Relaxed structures: LuHOSe

In LuHOSe, every Lu atom was replaced by Sc or In. Each began in the structure of LuHOSe, and the atoms and the lattice relaxed within its symmetry.

ScHOSe (P21/m), relaxed in mBEEF (VASP):
{"group": "P2_1/m", "cell": {"a": 5.459, "b": 3.778, "c": 6.208, "beta": 113.7}, "sites": [["H", "2e", 0.355, 0.25, 0.1043], ["O", "2e", 0.1726, 0.25, 0.0905], ["Sc", "2e", 0.1449, 0.75, 0.2716], ["Se", "2e", 0.3038, 0.25, 0.6301]]}

InHOSe (P21/m), held on the lattice of LuHOSe, relaxed in r2SCAN (our DFT code):
{"group": "P2_1/m", "cell": {"a": 5.595, "b": 3.925, "c": 6.328, "beta": 114.17}, "sites": [["H", "2e", 0.3346, 0.25, 0.0638], ["In", "2e", 0.1629, 0.75, 0.281], ["O", "2e", 0.1679, 0.25, 0.0765], ["Se", "2e", 0.2998, 0.25, 0.6205]]}

InHOSe (P21/m), held on the lattice of LuHOSe, relaxed in PBEsol (our DFT code):
{"group": "P2_1/m", "cell": {"a": 5.56, "b": 3.875, "c": 6.291, "beta": 114.36}, "sites": [["H", "2e", 0.3281, 0.25, 0.0192], ["In", "2e", 0.1846, 0.75, 0.2768], ["O", "2e", 0.1747, 0.25, 0.059], ["Se", "2e", 0.29, 0.25, 0.61]]}
